Relaxed structures: TaRhNi2

One point defect at a time was put into TaRhNi2: Ni vacancy (site 2 of 3); Rh vacancy. The perfect cell has 32 atoms. Its lattice was held, and the atoms relaxed.

A neutral Ni vacancy (site 2 of 3) in TaRhNi2 (Amm2), 32-atom cell, relaxed in r2SCAN:
{"group": "Cmm2", "cell": {"a": 8.486, "b": 10.704, "c": 9.078}, "sites": [["Ni", "2a", 0, 0, 0.8296], ["Ni", "4c", 0.25, 0.25, 0.9996], ["Ni", "4d", 0.2482, 0.5, 0.5036], ["Ni", "4e", 0, 0.2495, 0.3301], ["Ni", "8f", 0.2477, 0.1198, 0.7543], ["Ni", "8f", 0.2495, 0.1302, 0.2522], ["Rh", "4e", 0, 0.1209, 0.5853], ["Rh", "4e", 0, 0.1281, 0.0836], ["Rh", "4e", 0, 0.3699, 0.0869], ["Rh", "4e", 0, 0.3802, 0.5901], ["Ta", "2a", 0, 0, 0.3294], ["Ta", "2b", 0, 0.5, 0.3302], ["Ta", "4c", 0.25, 0.25, 0.5004], ["Ta", "4d", 0.2456, 0.5, 0.9964], ["Ta", "4e", 0, 0.2537, 0.8288]]}

A neutral Ni vacancy (site 2 of 3) in TaRhNi2 (Amm2), 32-atom cell, relaxed in PBEsol:
{"group": "Cmm2", "cell": {"a": 8.459, "b": 10.66, "c": 9.048}, "sites": [["Ni", "2a", 0, 0, 0.8299], ["Ni", "4c", 0.25, 0.25, 0.9999], ["Ni", "4d", 0.2485, 0.5, 0.5038], ["Ni", "4e", 0, 0.2495, 0.3303], ["Ni", "8f", 0.2479, 0.1199, 0.7538], ["Ni", "8f", 0.2495, 0.13, 0.2518], ["Rh", "4e", 0, 0.121, 0.5856], ["Rh", "4e", 0, 0.128, 0.0836], ["Rh", "4e", 0, 0.3699, 0.0871], ["Rh", "4e", 0, 0.3803, 0.59], ["Ta", "2a", 0, 0, 0.3299], ["Ta", "2b", 0, 0.5, 0.3307], ["Ta", "4c", 0.25, 0.25, 0.5003], ["Ta", "4d", 0.2455, 0.5, 0.9961], ["Ta", "4e", 0, 0.2537, 0.8294]]}

A neutral Rh vacancy in TaRhNi2 (Amm2), 32-atom cell, relaxed in r2SCAN:
31
Lattice="-4.2432 5.3521 0 4.2432 5.3521 0 0 0 -9.0777" pbc="T T T"
Ta -4.236 5.348 -9.071
Ta -0.007 5.348 -9.071
Ta 2.122 2.689 -7.548
Ta -2.122 2.763 -7.458
Ni -2.122 5.325 -7.495
Ni 2.122 5.377 -7.521
Ni 0.025 1.287 -6.827
Ni -0.015 4.071 -6.8
Ni -0.025 6.64 -6.827
Ni 0.015 9.423 -6.8
Rh 2.122 4.052 -5.321
Rh -2.122 6.594 -5.307
Rh 2.122 6.692 -5.321
Ta -0.033 2.695 -4.551
Ni -0.006 5.323 -4.565
Ta 0.033 8.047 -4.551
Ni 0.006 10.675 -4.565
Ta -2.122 5.308 -3.071
Ta 2.122 5.364 -2.998
Ni -2.122 8.02 -3.012
Ni 2.122 8.024 -2.982
Ni 0.007 1.388 -2.312
Ni -0.007 3.959 -2.325
Ni -0.007 6.74 -2.312
Ni 0.007 9.311 -2.325
Rh -2.122 3.968 -0.778
Rh 2.122 3.967 -0.782
Rh -2.122 6.722 -0.801
Rh 2.122 6.738 -0.753
Ni -0.004 2.674 -0.008
Ni 0.004 8.026 -0.008

A neutral Rh vacancy in TaRhNi2 (Amm2), 32-atom cell, relaxed in PBEsol:
31
Lattice="-4.2296 5.33 0 4.2296 5.33 0 0 0 -9.0483" pbc="T T T"
Ta -4.223 5.327 -9.041
Ta -0.007 5.327 -9.041
Ta 2.115 2.676 -7.525
Ni -2.115 5.307 -7.474
Ni 2.115 5.354 -7.499
Ta -2.115 2.746 -7.439
Ni 0.022 1.284 -6.801
Ni -0.014 4.054 -6.777
Ni -0.022 6.614 -6.801
Ni 0.014 9.385 -6.777
Rh 2.115 4.035 -5.304
Rh -2.115 6.569 -5.292
Rh 2.115 6.66 -5.302
Ni -0.006 5.305 -4.551
Ni 0.006 10.635 -4.551
Ta -0.034 2.687 -4.538
Ta 0.034 8.017 -4.538
Ta -2.115 5.283 -3.062
Ta 2.115 5.339 -2.99
Ni -2.115 7.986 -3.006
Ni 2.115 7.988 -2.974
Ni 0.007 1.38 -2.301
Ni -0.006 3.942 -2.312
Ni -0.007 6.71 -2.301
Ni 0.006 9.272 -2.312
Rh -2.115 3.952 -0.776
Rh 2.115 3.951 -0.78
Rh -2.115 6.694 -0.8
Rh 2.115 6.711 -0.751
Ni -0.004 2.663 -0.009
Ni 0.004 7.993 -0.009
